Relaxed structures from a DFT study of Cu on Ru's site at the top of the slip by 1/3[1-100] on (0001) in Ru (P63/mmc)

They can include metastable forms and reference structures, such as a clean host or a free molecule. Learned potentials proposed many of the starting structures, and made any amorphous part.

A guest at one site (CuRu119), relaxed in r2SCAN with the slip held:
120
Lattice="8.1128 -4.6839 0 0 9.3679 0 0 0.8743 21.4274" pbc="T T T"
Ru 5.408 -1.562 0.993
Ru 1.352 0.779 0.998
Ru 4.056 0.779 0.998
Ru 6.762 0.78 0.995
Ru 0 3.122 1.005
Ru 2.704 3.123 0.989
Ru 5.408 3.122 1.005
Ru 1.351 5.466 0.997
Ru 4.057 5.466 0.997
Ru 6.76 5.464 0.995
Ru 0 7.806 0.993
Ru 2.704 7.808 1.003
Ru 4.057 -0.778 3.143
Ru 6.763 -0.784 3.148
Ru 0.003 1.559 3.134
Ru 2.704 1.563 3.147
Ru 5.406 1.559 3.134
Ru 1.355 3.903 3.137
Ru 4.054 3.903 3.137
Ru 6.758 3.9 3.148
Ru -0.001 6.246 3.142
Ru 2.704 6.249 3.144
Ru 5.409 6.246 3.142
Ru 1.352 8.59 3.143
Ru 2.704 3.12 5.24
Ru 5.409 -1.561 5.255
Ru 1.362 0.787 5.26
Ru 4.047 0.787 5.26
Ru 6.762 0.776 5.252
Ru 0.012 3.117 5.268
Ru 5.397 3.117 5.268
Ru 1.352 5.465 5.256
Ru 4.056 5.465 5.256
Ru 6.759 5.46 5.252
Ru 0 7.807 5.255
Ru 2.704 7.815 5.266
Ru 8.111 1.56 7.344
Ru 5.411 6.244 7.344
Ru 8.073 -3.127 7.358
Ru 4.068 -0.787 7.387
Ru 6.763 -0.785 7.363
Cu 2.704 1.55 7.4
Ru 5.449 1.557 7.358
Ru 1.341 3.926 7.379
Ru 4.067 3.926 7.379
Ru 6.758 3.899 7.363
Ru 2.704 6.245 7.356
Ru 1.34 8.581 7.387
Ru 6.743 -3.027 9.669
Ru 2.704 -0.697 9.658
Ru 5.413 -0.681 9.673
Ru 1.354 1.661 9.651
Ru 4.054 1.661 9.651
Ru 6.778 1.657 9.669
Ru 0.001 3.989 9.665
Ru 2.704 3.985 9.652
Ru 5.408 3.989 9.665
Ru 8.109 4.003 9.673
Ru 1.336 6.343 9.662
Ru 4.073 6.343 9.662
Ru 5.409 -2.248 11.772
Ru 1.355 0.096 11.767
Ru 4.053 0.096 11.767
Ru 6.763 0.093 11.774
Ru 0.007 2.431 11.753
Ru 2.704 2.436 11.759
Ru 5.402 2.431 11.753
Ru 1.354 4.779 11.767
Ru 4.054 4.779 11.767
Ru 6.758 4.777 11.774
Ru -0.001 7.12 11.772
Ru 2.704 7.123 11.759
Ru 6.762 -3.028 13.886
Ru 2.704 -0.688 13.887
Ru 5.407 -0.686 13.884
Ru 1.355 1.655 13.887
Ru 4.054 1.655 13.887
Ru 6.759 1.656 13.886
Ru 0.002 3.996 13.884
Ru 2.704 3.994 13.881
Ru 5.407 3.996 13.884
Ru 1.353 6.34 13.887
Ru 4.055 6.34 13.887
Ru 0.001 8.682 13.884
Ru 5.409 -2.248 16.032
Ru 1.352 0.094 16.034
Ru 4.056 0.094 16.034
Ru 6.761 0.093 16.032
Ru 0 2.436 16.029
Ru 2.704 2.437 16.038
Ru 5.409 2.436 16.029
Ru 1.352 4.777 16.033
Ru 4.057 4.777 16.033
Ru 6.76 4.777 16.032
Ru 0 7.12 16.032
Ru 2.704 7.12 16.031
Ru 6.761 -3.029 18.166
Ru 2.704 -0.687 18.168
Ru 5.408 -0.687 18.164
Ru 1.352 1.655 18.165
Ru 4.056 1.655 18.165
Ru 6.76 1.655 18.166
Ru 0 3.996 18.167
Ru 2.704 3.998 18.157
Ru 5.408 3.996 18.167
Ru 1.351 6.339 18.166
Ru 4.058 6.339 18.166
Ru 0 8.681 18.164
Ru 5.409 -2.248 20.29
Ru 1.353 0.094 20.289
Ru 4.056 0.094 20.289
Ru 6.762 0.093 20.291
Ru 0.002 2.437 20.285
Ru 2.704 2.437 20.301
Ru 5.407 2.437 20.285
Ru 1.352 4.776 20.288
Ru 4.056 4.776 20.288
Ru 6.759 4.777 20.291
Ru 0 7.12 20.29
Ru 2.704 7.121 20.287

A guest at one site (CuRu119), relaxed in r2SCAN with the slip held:
120
Lattice="8.1128 -4.6839 0 0 9.3679 0 0 0.8743 21.4274" pbc="T T T"
Ru 5.406 -1.56 1.001
Ru 8.11 -1.559 0.995
Ru 1.352 0.781 1.007
Ru 4.06 0.782 0.991
Ru 6.76 0.781 0.996
Ru 2.707 3.125 0.995
Ru 5.411 3.123 1.001
Ru 8.112 3.119 0.992
Ru 1.352 5.462 1.001
Ru 4.057 5.465 0.996
Ru 6.757 5.465 0.991
Ru 2.705 7.803 0.992
Ru 4.051 -0.782 3.146
Ru 6.759 -0.776 3.14
Ru 0.007 1.557 3.11
Ru 2.698 1.557 3.11
Ru 5.41 1.561 3.142
Ru 1.352 3.899 3.148
Ru 4.058 3.908 3.14
Ru 6.766 3.902 3.146
Ru 0 6.243 3.14
Ru 2.704 6.243 3.14
Ru 5.407 6.245 3.142
Ru 1.352 8.597 3.11
Cu 1.352 0.804 5.249
Ru 5.411 -1.565 5.257
Ru 4.05 0.772 5.257
Ru 6.763 0.783 5.26
Ru 0 3.121 5.263
Ru 2.704 3.121 5.263
Ru 5.406 3.119 5.257
Ru 1.352 5.464 5.262
Ru 4.054 5.467 5.26
Ru 6.767 5.456 5.257
Ru 0.004 7.806 5.264
Ru 2.7 7.806 5.264
Ru 8.09 -3.138 7.386
Ru 4.063 -0.793 7.352
Ru 6.764 -0.776 7.358
Ru 2.727 1.546 7.386
Ru 5.407 1.554 7.36
Ru 1.352 3.9 7.358
Ru 4.053 3.908 7.358
Ru 6.754 3.891 7.352
Ru 0.006 6.246 7.368
Ru 2.698 6.246 7.368
Ru 5.411 6.238 7.36
Ru 1.352 8.651 7.376
Ru 6.776 -3.023 9.645
Ru 4.041 1.661 9.645
Ru 2.709 -0.697 9.666
Ru 5.408 -0.683 9.662
Ru 1.352 1.651 9.665
Ru 6.759 1.654 9.668
Ru 0.001 4 9.67
Ru 2.703 4 9.67
Ru 5.409 4.001 9.662
Ru 8.108 3.987 9.666
Ru 1.352 6.339 9.667
Ru 4.058 6.338 9.668
Ru 5.408 -2.248 11.771
Ru 1.352 0.092 11.767
Ru 4.056 0.097 11.762
Ru 6.76 0.092 11.767
Ru 0.001 2.436 11.77
Ru 2.703 2.436 11.77
Ru 5.409 2.436 11.771
Ru 8.111 2.434 11.771
Ru 1.352 4.778 11.769
Ru 4.057 4.776 11.767
Ru 6.761 4.781 11.762
Ru 2.706 7.118 11.771
Ru 6.761 -3.029 13.886
Ru 2.705 -0.686 13.888
Ru 5.406 -0.686 13.887
Ru 1.352 1.652 13.893
Ru 4.056 1.655 13.886
Ru 6.759 1.654 13.887
Ru 0.001 3.997 13.888
Ru 2.704 3.997 13.888
Ru 5.411 3.998 13.887
Ru 1.352 6.338 13.889
Ru 4.058 6.338 13.887
Ru -0.001 8.682 13.888
Ru 5.409 -2.249 16.035
Ru 1.352 0.092 16.03
Ru 4.057 0.094 16.035
Ru 6.76 0.094 16.031
Ru 0 2.436 16.031
Ru 2.705 2.436 16.031
Ru 5.408 2.435 16.035
Ru 8.112 2.436 16.035
Ru 1.352 4.778 16.035
Ru 4.057 4.778 16.031
Ru 6.76 4.777 16.035
Ru 2.706 7.12 16.035
Ru 6.763 -3.03 18.161
Ru 2.703 -0.686 18.163
Ru 5.407 -0.686 18.169
Ru 1.352 1.655 18.172
Ru 4.054 1.654 18.161
Ru 6.76 1.655 18.169
Ru 0 3.996 18.162
Ru 2.704 3.996 18.162
Ru 5.41 3.998 18.169
Ru 1.352 6.337 18.167
Ru 4.057 6.339 18.169
Ru 0.001 8.682 18.163
Ru 5.409 -2.249 20.289
Ru 1.352 0.093 20.292
Ru 4.055 0.095 20.296
Ru 6.762 0.094 20.288
Ru 0.001 2.437 20.291
Ru 2.704 2.437 20.291
Ru 5.408 2.435 20.289
Ru 1.352 4.776 20.298
Ru 4.055 4.778 20.288
Ru 6.762 4.779 20.296
Ru -0.001 7.119 20.288
Ru 2.705 7.119 20.288

A guest at one site (CuRu119), relaxed in r2SCAN with the slip held:
120
Lattice="8.1128 -4.6839 0 0 9.3679 0 0 0.8743 21.4274" pbc="T T T"
Ru 5.411 -1.563 0.995
Ru 1.359 0.784 0.971
Ru 4.05 0.784 0.971
Ru 6.763 0.78 0.993
Ru 0.002 3.12 1.001
Ru 2.704 3.115 0.978
Ru 5.406 3.12 1.001
Ru 8.111 3.121 0.995
Ru 1.352 5.468 0.994
Ru 4.056 5.468 0.994
Ru 6.758 5.463 0.993
Ru 2.704 7.81 1
Ru 8.107 -3.12 3.139
Ru 4.058 -0.784 3.14
Ru 6.76 -0.78 3.14
Cu 2.704 1.556 3.121
Ru 5.414 1.564 3.139
Ru 1.348 3.907 3.139
Ru 4.06 3.907 3.139
Ru 6.761 3.904 3.14
Ru 0 6.245 3.139
Ru 2.704 6.245 3.137
Ru 5.409 6.245 3.139
Ru 1.351 8.584 3.14
Ru 5.413 -1.565 5.259
Ru 1.367 0.79 5.276
Ru 4.041 0.79 5.276
Ru 6.763 0.777 5.258
Ru 0.004 3.121 5.253
Ru 2.704 3.104 5.276
Ru 5.404 3.121 5.253
Ru 8.109 3.119 5.259
Ru 1.354 5.471 5.257
Ru 4.055 5.471 5.257
Ru 6.758 5.461 5.258
Ru 2.704 7.811 5.252
Ru 8.111 -3.128 7.361
Ru 4.067 -0.777 7.363
Ru 6.759 -0.785 7.355
Ru 2.704 1.563 7.366
Ru 5.411 1.556 7.361
Ru 8.112 1.556 7.362
Ru 1.36 3.912 7.36
Ru 4.049 3.912 7.36
Ru 6.763 3.898 7.355
Ru 2.704 6.25 7.356
Ru 5.41 6.24 7.362
Ru 1.342 8.591 7.363
Ru 6.757 -3.025 9.67
Ru 2.704 -0.692 9.659
Ru 5.411 -0.681 9.663
Ru 1.353 1.654 9.669
Ru 4.056 1.654 9.669
Ru 6.764 1.659 9.67
Ru 0 3.991 9.665
Ru 2.704 3.992 9.659
Ru 5.409 3.991 9.665
Ru 8.111 4.003 9.663
Ru 1.349 6.341 9.664
Ru 4.059 6.341 9.664
Ru 5.408 -2.247 11.769
Ru 1.353 0.093 11.77
Ru 4.055 0.093 11.77
Ru 6.762 0.094 11.771
Ru 0.001 2.435 11.772
Ru 2.704 2.437 11.774
Ru 5.408 2.435 11.772
Ru 1.352 4.777 11.767
Ru 4.056 4.777 11.767
Ru 6.759 4.778 11.771
Ru 0.001 7.121 11.769
Ru 2.704 7.119 11.769
Ru 6.76 -3.029 13.889
Ru 2.704 -0.688 13.889
Ru 5.409 -0.687 13.888
Ru 1.352 1.654 13.887
Ru 4.057 1.654 13.887
Ru 6.761 1.655 13.889
Ru 0.001 3.998 13.888
Ru 2.704 3.999 13.883
Ru 5.408 3.998 13.888
Ru 1.352 6.338 13.888
Ru 4.056 6.338 13.888
Ru 0 8.681 13.888
Ru 5.409 -2.248 16.035
Ru 1.352 0.094 16.031
Ru 4.057 0.094 16.031
Ru 6.762 0.093 16.036
Ru 0.001 2.436 16.03
Ru 2.704 2.435 16.04
Ru 5.407 2.436 16.03
Ru 1.353 4.778 16.03
Ru 4.056 4.778 16.03
Ru 6.759 4.777 16.036
Ru 0 7.119 16.035
Ru 2.704 7.121 16.034
Ru 6.761 -3.028 18.167
Ru 2.704 -0.686 18.171
Ru 5.408 -0.687 18.167
Ru 1.351 1.654 18.166
Ru 4.057 1.654 18.166
Ru 6.761 1.656 18.167
Ru 0.002 3.996 18.172
Ru 2.704 3.997 18.164
Ru 5.407 3.996 18.172
Ru 1.352 6.339 18.167
Ru 4.056 6.339 18.167
Ru 0 8.681 18.167
Ru 5.408 -2.248 20.288
Ru 1.351 0.093 20.29
Ru 4.058 0.093 20.29
Ru 6.763 0.092 20.295
Ru -0.001 2.435 20.288
Ru 2.704 2.437 20.296
Ru 5.409 2.435 20.288
Ru 1.353 4.779 20.289
Ru 4.056 4.779 20.289
Ru 6.759 4.776 20.295
Ru 0 7.12 20.288
Ru 2.704 7.122 20.294

A guest at one site (CuRu119), relaxed in r2SCAN with the slip held:
120
Lattice="8.1128 -4.6839 0 0 9.3679 0 0 0.8743 21.4274" pbc="T T T"
Ru 5.408 -1.562 0.994
Cu 1.352 0.78 0.999
Ru 4.064 0.778 0.994
Ru 6.761 0.781 0.994
Ru 0 3.13 0.993
Ru 2.704 3.13 0.993
Ru 5.409 3.122 0.994
Ru 8.108 3.117 0.994
Ru 1.352 5.465 0.995
Ru 4.057 5.465 0.994
Ru 6.753 5.462 0.994
Ru 2.709 7.801 0.994
Ru 4.051 -0.777 3.136
Ru 6.757 -0.78 3.139
Ru 5.411 1.563 3.14
Ru 1.352 3.899 3.136
Ru 4.06 3.904 3.139
Ru 6.767 3.907 3.136
Ru -0.001 6.242 3.141
Ru 2.705 6.242 3.141
Ru 5.406 6.247 3.14
Ru 0.009 1.558 3.158
Ru 2.695 1.558 3.158
Ru 1.352 8.593 3.157
Ru 1.352 5.464 5.25
Ru 5.406 -1.559 5.251
Ru 8.111 -1.56 5.255
Ru 1.352 0.78 5.259
Ru 4.054 0.781 5.259
Ru 6.76 0.78 5.258
Ru 2.706 3.124 5.255
Ru 5.411 3.125 5.251
Ru 4.057 5.463 5.258
Ru 6.763 5.465 5.259
Ru 0.001 7.805 5.261
Ru 2.704 7.805 5.261
Ru 1.352 3.9 7.347
Ru 8.11 -3.116 7.365
Ru 4.051 -0.778 7.356
Ru 6.76 -0.782 7.36
Ru 2.707 1.568 7.365
Ru 5.41 1.56 7.359
Ru 4.057 3.902 7.36
Ru 6.766 3.906 7.356
Ru 0.001 6.24 7.364
Ru 2.703 6.24 7.364
Ru 5.407 6.244 7.359
Ru 1.352 8.589 7.367
Ru 6.759 -3.03 9.665
Ru 2.704 -0.687 9.669
Ru 5.409 -0.687 9.663
Ru 1.352 1.648 9.671
Ru 4.058 1.654 9.665
Ru 6.761 1.658 9.667
Ru 0 3.997 9.662
Ru 2.704 3.997 9.662
Ru 5.408 3.997 9.663
Ru 1.352 6.343 9.665
Ru 4.056 6.342 9.667
Ru 0 8.681 9.669
Ru 5.409 -2.248 11.77
Ru 1.352 0.093 11.77
Ru 4.057 0.093 11.77
Ru 6.762 0.093 11.768
Ru 0 2.437 11.766
Ru 2.704 2.437 11.766
Ru 5.408 2.436 11.77
Ru 1.352 4.778 11.768
Ru 4.055 4.777 11.768
Ru 6.76 4.777 11.77
Ru 0 7.119 11.771
Ru 2.705 7.119 11.771
Ru 6.762 -3.03 13.884
Ru 2.705 -0.687 13.886
Ru 5.407 -0.686 13.889
Ru 1.352 1.656 13.898
Ru 4.055 1.654 13.884
Ru 6.76 1.655 13.889
Ru 0.002 3.996 13.884
Ru 2.703 3.996 13.884
Ru 5.41 3.998 13.889
Ru 1.352 6.337 13.888
Ru 4.057 6.339 13.889
Ru 0 8.681 13.886
Ru 5.408 -2.249 16.033
Ru 1.352 0.092 16.032
Ru 4.055 0.095 16.041
Ru 6.761 0.094 16.033
Ru 0 2.437 16.033
Ru 2.705 2.437 16.033
Ru 5.409 2.435 16.033
Ru 1.352 4.778 16.04
Ru 4.056 4.778 16.033
Ru 6.762 4.779 16.041
Ru 0 7.119 16.034
Ru 2.705 7.119 16.034
Ru 6.761 -3.029 18.163
Ru 2.704 -0.689 18.165
Ru 5.407 -0.686 18.172
Ru 8.112 -0.687 18.164
Ru 1.352 1.655 18.172
Ru 4.056 1.655 18.163
Ru 6.761 1.655 18.168
Ru 2.705 3.997 18.164
Ru 5.41 3.998 18.172
Ru 1.352 6.338 18.172
Ru 4.056 6.339 18.168
Ru 0 8.679 18.165
Ru 5.407 -2.247 20.288
Ru 1.352 0.102 20.271
Ru 4.051 0.096 20.296
Ru 6.757 0.095 20.288
Ru 0.008 2.432 20.271
Ru 2.696 2.432 20.271
Ru 5.41 2.437 20.288
Ru 1.352 4.773 20.293
Ru 4.06 4.779 20.288
Ru 6.766 4.78 20.296
Ru 0.001 7.116 20.288
Ru 2.703 7.116 20.288

A guest at one site (CuRu119), relaxed in r2SCAN with the slip held:
120
Lattice="8.1128 -4.6839 0 0 9.3679 0 0 0.8743 21.4274" pbc="T T T"
Ru 5.406 -1.559 0.987
Ru 8.11 -1.56 0.995
Ru 1.352 0.78 0.987
Ru 4.057 0.782 0.996
Ru 6.76 0.78 0.993
Ru 2.707 3.124 0.995
Ru 5.411 3.125 0.987
Ru 1.352 5.462 0.987
Ru 4.057 5.464 0.993
Ru 6.76 5.466 0.996
Ru 0 7.804 0.995
Ru 2.704 7.804 0.995
Ru 4.054 -0.781 3.133
Ru 6.761 -0.779 3.139
Ru 0 1.562 3.139
Ru 2.704 1.562 3.139
Ru 5.408 1.56 3.141
Ru 1.352 3.903 3.132
Ru 4.056 3.904 3.139
Ru 6.763 3.903 3.133
Ru -0.001 6.246 3.139
Ru 2.705 6.246 3.139
Ru 5.409 6.244 3.141
Ru 1.352 8.587 3.141
Ru 5.407 -1.56 5.255
Ru 8.111 -1.562 5.258
Ru 1.352 0.782 5.253
Ru 4.054 0.778 5.262
Ru 6.761 0.782 5.256
Ru 2.706 3.122 5.258
Ru 5.41 3.124 5.255
Ru 1.352 5.463 5.257
Ru 4.056 5.466 5.256
Ru 6.763 5.462 5.262
Ru 0.003 7.806 5.264
Ru 2.702 7.806 5.264
Ru 8.103 -3.117 7.365
Ru 4.057 -0.785 7.361
Ru 6.762 -0.779 7.36
Ru 2.715 1.567 7.365
Ru 5.402 1.56 7.362
Ru 1.352 3.9 7.356
Ru 4.055 3.905 7.36
Ru 6.761 3.899 7.361
Ru 0.005 6.241 7.363
Ru 2.699 6.241 7.363
Ru 5.415 6.244 7.362
Ru 1.352 8.596 7.372
Ru 6.76 -3.029 9.663
Ru 2.706 -0.687 9.665
Ru 5.406 -0.683 9.669
Ru 1.352 1.645 9.668
Ru 4.057 1.655 9.663
Ru 6.76 1.655 9.668
Ru 0.002 3.996 9.659
Ru 2.702 3.996 9.659
Ru 5.412 4.001 9.669
Ru 8.111 3.997 9.665
Ru 1.352 6.342 9.669
Ru 4.057 6.339 9.668
Ru 5.409 -2.248 11.771
Ru 1.352 0.09 11.772
Ru 4.057 0.095 11.776
Ru 6.762 0.092 11.769
Ru 0.001 2.436 11.768
Ru 2.703 2.436 11.768
Ru 5.409 2.436 11.771
Ru 1.352 4.779 11.773
Ru 4.055 4.776 11.769
Ru 6.761 4.779 11.776
Ru -0.001 7.12 11.772
Ru 2.705 7.12 11.772
Ru 6.76 -3.027 13.886
Ru 2.706 -0.689 13.889
Ru 5.407 -0.685 13.895
Ru 8.112 -0.686 13.885
Ru 1.352 1.654 13.895
Ru 4.057 1.657 13.886
Ru 6.76 1.653 13.887
Ru 2.705 3.998 13.885
Ru 5.41 3.999 13.895
Ru 8.111 3.995 13.889
Ru 1.352 6.337 13.895
Ru 4.057 6.337 13.887
Ru 5.408 -2.248 16.034
Ru 1.352 0.101 16.01
Ru 4.053 0.096 16.04
Ru 6.759 0.095 16.035
Ru 0.006 2.431 16.008
Ru 2.698 2.431 16.008
Ru 5.41 2.436 16.034
Ru 1.352 4.775 16.038
Ru 4.058 4.779 16.035
Ru 6.764 4.78 16.04
Ru -0.001 7.118 16.034
Ru 2.705 7.118 16.034
Ru 6.759 -3.031 18.166
Ru 2.706 -0.687 18.167
Ru 5.409 -0.688 18.166
Cu 1.352 1.655 18.159
Ru 4.058 1.653 18.166
Ru 6.76 1.655 18.165
Ru 0.002 3.999 18.164
Ru 2.703 3.999 18.164
Ru 5.408 3.996 18.166
Ru 8.111 3.997 18.167
Ru 1.352 6.34 18.166
Ru 4.057 6.339 18.165
Ru 5.406 -2.247 20.29
Ru 1.352 0.105 20.311
Ru 4.053 0.096 20.283
Ru 6.759 0.096 20.288
Ru 0.009 2.43 20.312
Ru 2.695 2.43 20.312
Ru 5.411 2.437 20.29
Ru 8.112 2.432 20.289
Ru 1.352 4.773 20.282
Ru 4.058 4.78 20.288
Ru 6.764 4.78 20.283
Ru 2.705 7.116 20.289
